Relaxed crystal structures

ZrMo2O8 (C2/m), relaxed in vdW-DF3-opt2:
{"group": "C2/m", "cell": {"a": 9.792, "b": 6.038, "c": 5.524, "beta": 94.51}, "sites": [["Zr", "2a", 0, 0, 0], ["Mo", "4i", 0.3459, 0, 0.3133], ["O", "4i", 0.1626, 0, 0.273], ["O", "4i", 0.3856, 0, 0.6234], ["O", "8j", 0.1036, 0.2449, 0.8237]]}

As2TeO8 (C2/m), relaxed in vdW-DF3-opt2:
{"group": "C2/m", "cell": {"a": 10.327, "b": 5.656, "c": 5.636, "beta": 126.38}, "sites": [["Te", "2a", 0, 0, 0], ["As", "4e", 0.25, 0.25, 0], ["O", "4i", 0.2494, 0, 0.2476], ["O", "4i", 0.2572, 0.5, 0.2116], ["O", "8j", 0.9722, 0.2438, 0.2078]]}

SnMo2O8 (P21/c), relaxed in vdW-DF3-opt2:
{"group": "P2_1/c", "cell": {"a": 10.216, "b": 4.767, "c": 5.554, "beta": 95.42}, "sites": [["Sn", "2a", 0, 0, 0], ["Mo", "4e", 0.2739, 0.9905, 0.7115], ["O", "4e", 0.0806, 0.3247, 0.2131], ["O", "4e", 0.1846, 0.7065, 0.5051], ["O", "4e", 0.3125, 0.2792, 0.9731], ["O", "4e", 0.4149, 0.814, 0.79]]}

SnMo2O8 (C2/m), relaxed in vdW-DF3-opt2:
{"group": "C2/m", "cell": {"a": 9.524, "b": 5.974, "c": 5.447, "beta": 95.31}, "sites": [["Sn", "2a", 0, 0, 0], ["Mo", "4i", 0.3488, 0, 0.3131], ["O", "4i", 0.1589, 0, 0.2852], ["O", "4i", 0.3924, 0, 0.6298], ["O", "8j", 0.1097, 0.241, 0.8316]]}

Mo2SiO8 (C2), relaxed in vdW-DF3-opt2:
{"group": "C2", "cell": {"a": 5.941, "b": 13.731, "c": 3.79, "beta": 108.44}, "sites": [["Si", "2a", 0, 0.5, 0], ["Mo", "2a", 0, 0.1057, 0], ["Mo", "2b", 0, 0.895, 0.5], ["O", "2b", 0, 0.075, 0.5], ["O", "2a", 0, 0.9256, 0], ["O", "2a", 0, 0.2279, 0], ["O", "2b", 0, 0.7729, 0.5], ["O", "4c", 0.3281, 0.0726, 0.1464], ["O", "4c", 0.3285, 0.928, 0.68]]}

SnMo2O8 (C2), relaxed in vdW-DF3-opt2:
{"group": "C2", "cell": {"a": 5.468, "b": 5.467, "c": 9.512, "beta": 91.05}, "sites": [["Sn", "2a", 0, 0.005, 0], ["Mo", "4c", 0.2169, 0.2991, 0.2873], ["O", "4c", 0.2477, 0.2605, 0.0589], ["O", "4c", -0.0053, 0.0196, 0.2342], ["O", "4c", -0.0091, 0.5248, 0.2695], ["O", "4c", 0.2492, 0.2704, 0.4636]]}

BeRe2O8 (P-3m1), relaxed in vdW-DF3-opt2:
{"group": "P-3m1", "cell": {"a": 5.397, "c": 6.085}, "sites": [["Be", "1a", 0, 0, 0], ["Re", "2d", "1/3", "2/3", 0.271], ["O", "2d", "1/3", "2/3", 0.5551], ["O", "6i", 0.1579, 0.8421, 0.1749]]}

BeRe2O8 (C2/m), relaxed in vdW-DF3-opt2:
{"group": "C2/m", "cell": {"a": 9.266, "b": 5.423, "c": 6.067, "beta": 90.12}, "sites": [["Be", "2a", 0, 0, 0], ["Re", "4i", 0.3242, 0, 0.2697], ["O", "4i", 0.1411, 0, 0.2015], ["O", "4i", 0.3401, 0, 0.5535], ["O", "8j", 0.0947, 0.2382, 0.8404]]}

GeTe2O8 (C2/m), relaxed in vdW-DF3-opt2:
{"group": "C2/m", "cell": {"a": 10.203, "b": 6.126, "c": 4.841, "beta": 69.99}, "sites": [["Ge", "2a", 0, 0, 0], ["Te", "4e", 0.25, 0.25, 0], ["O", "4i", 0.1286, 0, 0.2492], ["O", "4i", 0.1397, 0.5, 0.2165], ["O", "8j", 0.8766, 0.2219, 0.2106]]}

GeTe2O8 (C2/m), relaxed in vdW-DF3-opt2:
{"group": "C2/m", "cell": {"a": 10.19, "b": 6.132, "c": 5.711, "beta": 128}, "sites": [["Ge", "2a", 0, 0, 0], ["Te", "4e", 0.25, 0.25, 0], ["O", "4i", 0.2569, 0, 0.2522], ["O", "4i", 0.2484, 0.5, 0.2167], ["O", "8j", -0.0157, 0.2214, 0.2129]]}

HfMo2O8 (C2/m), relaxed in vdW-DF3-opt2:
{"group": "C2/m", "cell": {"a": 9.742, "b": 6.015, "c": 5.545, "beta": 94.6}, "sites": [["Hf", "2a", 0, 0, 0], ["Mo", "4i", 0.3465, 0, 0.312], ["O", "4i", 0.1622, 0, 0.2699], ["O", "4i", 0.3852, 0, 0.6214], ["O", "8j", 0.103, 0.2439, 0.8243]]}

ZrMo2O8 (C2/c), relaxed in vdW-DF3-opt2:
{"group": "C2/c", "cell": {"a": 16.322, "b": 4.985, "c": 7.168, "beta": 108.22}, "sites": [["Zr", "4e", 0, -0.024, 0.25], ["Mo", "8f", 0.1205, 0.5168, 0.052], ["O", "8f", 0.0364, 0.2297, 0.047], ["O", "8f", 0.2226, 0.4088, 0.1456], ["O", "8f", 0.0946, 0.6593, 0.2769], ["O", "8f", 0.1207, 0.8252, 0.9273]]}

ZrW2O8 (C2/c), relaxed in vdW-DF3-opt2:
{"group": "C2/c", "cell": {"a": 16.279, "b": 5.028, "c": 7.165, "beta": 108.73}, "sites": [["Zr", "4e", 0, 0.9778, 0.25], ["W", "8f", 0.1202, 0.5159, 0.049], ["O", "8f", 0.0363, 0.2312, 0.0465], ["O", "8f", 0.2248, 0.4135, 0.1489], ["O", "8f", 0.0946, 0.6554, 0.2777], ["O", "8f", 0.1199, 0.8296, 0.9274]]}
